Relaxed surfaces of As4ZnY2 (P-4m2)

Miller indices refer to the conventional cell with roughly a = 3.9 Å, c = 9.7 Å. A slab's termination, or an adsorbate's site, needn't be the most stable one. Unless it was free, the lattice is the bulk crystal's, which may come from another functional.

A (111) slab (32 As, 16 Y and 8 Zn atoms), relaxed in PBEsol:
56
Lattice="5.4322 0 0 0 20.4047 0 0 0 25.7722" pbc="T T F"
As 4.07 2.596 8.185
Y 1.338 1.509 8.317
As 1.227 13.235 8.684
Y 3.935 12.479 8.786
As 2.854 19.359 8.883
As 5.345 19.362 8.89
As 1.383 6.081 9.016
As 0.075 9.788 9.102
As 2.583 9.758 9.068
As 4.144 15.825 9.356
Y 4.1 7.124 9.515
Zn 0.008 4.089 9.667
Y 1.441 16.754 9.658
Zn 2.704 4.047 9.776
Zn 0.023 14.198 10.628
Y 4.087 0.99 10.688
As 1.391 2.097 10.972
Y 1.342 11.481 11.132
As 0.13 18.869 11.422
As 2.651 18.876 11.422
As 2.801 8.89 11.512
As 5.345 8.885 11.529
As 4.064 12.36 11.548
As 4.066 5.17 11.651
Y 1.365 6.255 11.995
As 1.393 15.402 12.225
Y 4.099 16.378 12.319
Zn 5.388 3.26 12.619
Zn 2.672 13.529 13.153
Y 1.383 0.411 13.453
As 4.109 1.387 13.547
Y 4.081 10.534 13.777
As 1.35 11.62 14.121
As 1.348 4.429 14.224
As 2.629 7.905 14.243
As 0.085 7.899 14.261
As 2.846 18.326 14.35
As 5.367 18.318 14.35
Y 4.058 5.308 14.64
As 4.107 14.692 14.8
Zn 2.739 2.592 15.144
Y 1.371 15.799 15.084
Zn 5.42 12.742 15.996
Y 4.158 0.035 16.114
Zn 2.724 12.701 16.105
Y 1.383 9.666 16.258
As 1.428 0.964 16.417
As 2.791 7.001 16.67
As 5.299 7.032 16.705
As 4.099 10.709 16.756
As 0.138 17.835 16.889
As 2.628 17.832 16.882
Y 1.219 4.31 16.986
As 3.943 3.555 17.089
Y 4.054 15.281 17.455
As 1.354 14.194 17.587

A (111) slab (16 As, 8 Y and 4 Zn atoms), relaxed in PBEsol with the first 12 atoms held:
28
Lattice="5.4322 0 0 2.7161 10.2024 0 0 0 25.1513" pbc="T T F"
As 1.358 2.153 10.541
As 2.716 8.756 10.956
As 5.432 8.756 10.956
As 4.074 5.157 11.371
Y 6.79 6.147 11.644
Zn 5.432 3.293 12.265
Y 1.358 0.44 12.886
As 4.074 1.43 13.159
As 2.716 8.033 13.574
As 5.432 8.033 13.574
As 1.358 4.434 13.989
Y 4.074 5.423 14.262
As 3.936 2.704 7.75
Y 1.226 1.902 7.849
As 2.617 9.431 8.373
As 5.503 9.461 8.391
As 6.87 5.942 8.654
Y 4.145 6.833 9.049
Zn 2.759 4.021 9.554
Y 4.057 1.148 10.258
Zn 2.718 2.527 15.071
Zn 5.424 2.504 15.17
Y 6.813 9.855 15.45
As 1.378 0.593 15.899
As 2.813 7.361 16.152
As 5.316 7.374 16.158
Y 1.324 4.886 16.688
As 4.051 3.848 16.777

A (110) slab (32 As, 16 Y and 8 Zn atoms), relaxed in PBEsol:
56
Lattice="9.8342 0 0 0 10.8643 0 0 0 26.1643" pbc="T T F"
As 9.73 8.22 7.877
As 9.764 10.741 7.852
As 6.541 4.003 8.823
As 3.292 1.415 8.891
As 3.349 6.821 8.91
As 6.441 9.478 8.906
Y 2.276 9.501 9.019
Y 7.455 1.274 9.058
Y 7.336 6.759 9.089
Y 2.486 4.18 9.193
Zn 4.86 -0.001 10.218
Zn 4.942 2.79 10.245
As 9.808 0.045 10.334
As 9.824 2.658 10.327
As 9.82 5.499 10.316
Zn 4.876 8.088 10.34
As 9.786 8.091 10.34
Y 7.462 4.087 11.589
Y 2.298 1.374 11.693
As 6.481 1.362 11.744
Y 2.34 6.797 11.662
Y 7.544 9.487 11.708
As 3.382 4.062 11.768
As 6.49 6.81 11.754
As 3.292 9.508 11.766
As 9.785 2.775 12.891
As 9.816 5.38 12.896
Zn 4.938 5.443 13.039
Zn 4.896 0.011 13.125
As 0.049 8.207 13.274
As 0.018 10.813 13.268
As 3.345 1.378 14.41
As 6.542 4.076 14.398
As 3.353 6.795 14.42
As 6.452 9.494 14.396
Y 7.494 1.365 14.502
Y 2.29 4.055 14.456
Y 7.536 6.806 14.471
Y 2.372 9.519 14.576
As 0.014 0.067 15.849
As 0.048 2.659 15.824
Zn 4.958 2.655 15.825
As 0.026 5.477 15.83
As 0.011 8.09 15.838
Zn 4.974 5.431 15.947
Zn 4.892 8.222 15.919
Y 7.348 9.612 16.971
Y 2.498 1.327 17.075
Y 7.559 4.069 17.145
Y 2.38 6.706 17.107
As 6.485 1.389 17.254
As 3.393 4.046 17.258
As 6.542 6.847 17.274
As 3.293 9.435 17.341
As 0.104 2.788 18.287
As 0.07 5.309 18.313

A (112) slab (20 As, 10 Y and 5 Zn atoms), relaxed in PBEsol:
35
Lattice="5.4322 0 0 0 11.2347 0 0 0 25.6808" pbc="T T F"
As 1.455 5.109 7.556
Y 4.153 5.847 8.149
As 1.288 0.76 8.21
Zn 2.273 2.955 8.174
As 0.129 8.536 8.173
As 2.619 8.5 8.154
Y 4 11.14 8.274
As 4.085 3.594 9.882
Zn 0.134 1.66 10.309
As 2.835 7.34 10.433
As 5.39 7.333 10.429
Y 1.382 4.659 10.484
Y 1.38 9.979 10.471
As 4.115 10.905 10.972
As 1.387 2.385 12.318
Zn 2.688 0.364 12.84
Y 4.109 3.274 12.806
As 0.113 5.982 12.84
As 2.664 5.982 12.84
Y 4.109 8.689 12.875
As 1.387 9.578 13.362
As 4.115 1.058 14.709
Y 1.38 1.984 15.209
As 2.835 4.624 15.248
Y 1.382 7.304 15.196
As 5.39 4.631 15.251
Zn 0.134 10.303 15.372
As 4.085 8.369 15.799
Y 4 0.823 17.407
As 0.129 3.427 17.508
As 2.619 3.464 17.527
Y 4.153 6.116 17.531
Zn 2.273 9.008 17.506
As 1.288 11.203 17.471
As 1.455 6.854 18.124

A (113) slab (40 As, 20 Y and 10 Zn atoms), relaxed in PBEsol:
70
Lattice="5.4322 0 0 0 25.5425 0 0 0 25.7572" pbc="T T F"
As 2.663 25.364 7.794
As 0.247 25.427 7.862
Y 4.057 2.378 8.28
As 1.332 3.223 8.328
Zn 1.543 5.558 8.33
As 3.433 15.897 8.314
As 1.557 7.863 8.467
As 4.328 20.433 8.619
Zn 3.427 18.294 8.676
Y 0.678 16.545 9.007
Y 4.275 8.367 9.252
Y 1.606 21.202 9.357
As 2.713 11.025 9.74
As 0.037 23.775 9.668
As 2.956 23.833 9.728
As 0.232 11.066 9.776
Y 4.056 13.581 10.268
Y 1.474 0.902 10.351
Zn 0.194 3.82 10.564
As 4.259 5.872 10.59
As 1.569 18.615 10.636
As 1.355 14.507 10.803
Zn 2.994 16.467 10.793
As 4.217 1.715 10.908
Y 1.563 6.71 11.244
Y 4.296 19.515 11.435
As 0.136 9.366 11.748
As 2.939 9.379 11.742
As 0.291 22.069 11.936
As 2.809 22.07 11.929
Y 1.498 11.957 12.317
Y 4.254 24.705 12.423
As 1.521 4.128 12.653
As 4.204 16.93 12.791
Zn 2.822 2.053 12.879
Zn 0.055 14.825 12.879
As 4.204 12.719 12.967
As 1.521 25.521 13.105
Y 4.254 4.944 13.334
Y 1.498 17.692 13.44
As 0.291 7.58 13.821
As 2.809 7.579 13.828
As 0.136 20.283 14.01
As 2.939 20.271 14.015
Y 4.296 10.135 14.322
Y 1.563 22.94 14.513
As 4.217 2.392 14.849
Zn 2.994 13.182 14.965
As 1.355 15.142 14.954
As 1.569 11.034 15.121
Zn 0.194 0.287 15.194
As 4.259 23.777 15.167
Y 1.474 3.204 15.406
Y 4.056 16.068 15.489
As 2.956 5.817 16.029
As 0.232 18.584 15.982
As 2.713 18.624 16.018
As 0.037 5.874 16.089
Y 1.606 8.447 16.4
Y 4.275 21.282 16.505
Y 0.678 13.104 16.75
As 4.328 9.217 17.138
Zn 3.427 11.355 17.081
As 1.557 21.786 17.29
As 1.332 0.884 17.429
As 3.433 13.753 17.443
Zn 1.543 24.092 17.428
Y 4.057 1.729 17.477
As 0.247 4.223 17.896
As 2.663 4.286 17.963
